Relaxed point defects in Y5Zr3N8 (R-3m)

Each is one defect in a periodic cell, named by the atoms that it adds and removes. Nearby atoms may have rearranged, and its site needn't be the most stable one. Unless it was free, the lattice is the bulk crystal's, which may come from another functional.

One interstitial Ne atom (N32NeY20Zr12), relaxed in r2SCAN with the lattice free:
65
Lattice="6.7464 3.895 -5.5432 0 7.79 5.5432 6.7464 -3.895 5.5432" pbc="T T T"
Y 3.373 1.946 -2.771
Y 6.747 2.118 -2.845
N 1.733 1.004 -1.31
N 11.762 1.004 -1.31
N 3.369 3.838 -1.31
N 10.126 3.838 -1.31
N 6.747 3.9 -1.302
N 5.11 6.843 -1.317
N 8.385 6.843 -1.317
N 6.747 9.679 -1.317
N 4.907 1.061 -1.232
N 8.588 1.061 -1.232
Zr 3.371 0.024 -0.005
Zr 10.124 0.024 -0.005
Zr 5.037 2.91 -0.005
Zr 8.458 2.91 -0.005
Zr 6.747 5.862 -0.023
Zr 5.079 8.751 -0.023
Zr 8.416 8.751 -0.023
Y 6.747 -0.002 0.131
N 6.747 7.788 1.136
N 3.37 1.948 1.284
N 10.125 1.948 1.284
N 6.747 1.995 1.321
N 5.089 4.843 1.304
N 8.405 4.843 1.304
Y 4.912 6.728 2.698
Y 8.583 6.728 2.698
Y 6.747 -1.958 2.791
Y 3.375 -1.949 2.773
Y 1.695 0.996 2.767
Y 5.054 0.976 2.791
Y 8.441 0.976 2.791
Y 11.8 0.996 2.767
Y 3.357 3.874 2.767
Y 6.747 3.892 2.773
Y 10.138 3.874 2.767
Ne 6.747 7.788 3.428
N 5.111 2.943 4.234
N 8.384 2.943 4.234
N 3.368 5.837 4.242
N 10.127 5.837 4.242
N 6.747 -0.002 4.257
N 6.747 5.663 4.312
Y 6.747 -3.878 5.522
Zr 5.071 -0.97 5.542
Zr 8.424 -0.97 5.542
Y 3.39 1.936 5.522
Zr 6.747 1.934 5.542
Y 10.105 1.936 5.522
Zr 5.081 4.851 5.538
Zr 8.414 4.851 5.538
N 6.747 -1.888 6.842
N 5.114 0.941 6.842
N 8.38 0.941 6.842
N 3.381 3.93 6.847
N 6.747 3.888 6.828
N 10.114 3.93 6.847
N 1.723 6.802 6.847
N 11.772 6.802 6.847
N 5.018 6.79 6.864
N 8.477 6.79 6.864
Y 6.747 -0.002 8.299
Y 5.086 2.914 8.31
Y 8.409 2.914 8.31
